CsNaPdO2 (C2/m)

This crystal was derived from Rb2PdO2 (Immm; itself a constructed crystal) by replacing 50% of the Rb by K in an ordered pattern, then replacing Rb by Cs, then replacing K by Na.

PBEsol: plane-wave DFT (our DFT code), gave the structure
HSE06: hybrid DFT (our DFT code), relaxed for itself
MACE-MPA-0: machine-learned potential, relaxed for itself

Computing times, on virtual CPUs of a shared AMD EPYC server
Method | k-points | One run
PBEsol (our DFT code) | 6×6×5 | 55 s on 1 CPU
r2SCAN (our DFT code) | 6×6×5 | 45 s on 1 CPU
mBEEF (VASP) | 6×6×5 | not given
HISS (our DFT code) | 6×6×5 | 48 s on 6 CPUs
HSE06 (our DFT code) | 6×6×5 | 51 s on 6 CPUs
HSE06 (VASP) | 3×3×3 | not given
MACE-MPA-0 | n/a | under 1 s on 1 CPU
PBEsol+DMFT (w2dynamics) | 6×6×6 | not given
One run is the wall time to compute the 10-atom cell from scratch, at fixed geometry with those k-points, plus any analysis of its bands, orbitals and charges, which differs between methods. DMFT's k-points and times are for primitive cells, which can have fewer atoms, and one run covers its bands and all the iterations of its loop.

An atom moved by 1.1 Å as the cell relaxed, so its bonds may not be those that it was built with. A machine-learned potential finds that this structure, once disturbed, distorts and gains at least 27 meV per atom.

The crystal is monoclinic (C2/m). Its primitive cell in JSON:
{"lattice_angstrom": [[1.3903, 2.9487, -5.2419], [1.3903, -2.9487, -5.2419], [-6.0545, 0.0, -0.1617]], "species": ["O", "O", "O", "O", "Na", "Na", "Cs", "Cs", "Pd", "Pd"], "fractional": [[0.229, 0.771, 0.5], [0.2307, 0.7693, 0.0], [0.771, 0.229, 0.5], [0.7693, 0.2307, 0.0], [0.56, 0.56, 0.768], [0.44, 0.44, 0.232], [0.7223, 0.7223, 0.3027], [0.2777, 0.2777, 0.6973], [0.9911, 0.9911, 0.749], [0.0089, 0.0089, 0.251]]}

Method | Band gap (eV) | Formation energy (eV/atom) | Volume per atom (Å³) | Harmonic-mean electron mass (m_e)
PBEsol | 1.06 | −1.005 | 18.85 | 0.736
HSE06 | 2.24 | −1.010 | 19.71 | 0.667
MACE-MPA-0 | n/a | −1.073 | 20.74 | n/a

In PBEsol the gap is direct; the valence edge is mainly O p and Pd d. The hybrid HISS in our DFT code disagrees on the band gap, giving 2.90 eV. Dynamical mean-field theory (PBEsol+DMFT in w2dynamics; U = 5.2 eV and J = 0.7 eV on Pd d; a static U of 8 eV on O p) describes the paramagnet at 600 K. Such results depend on U and J, and a gap is typically 0.6 eV off. The paramagnet is an insulator, whose states are 78% Pd d just below the gap and 62% just above. It has a gap of about 1.9 eV and no large unscreened d moment.

At 0 K, PBEsol finds a vibration that is very soft or unstable.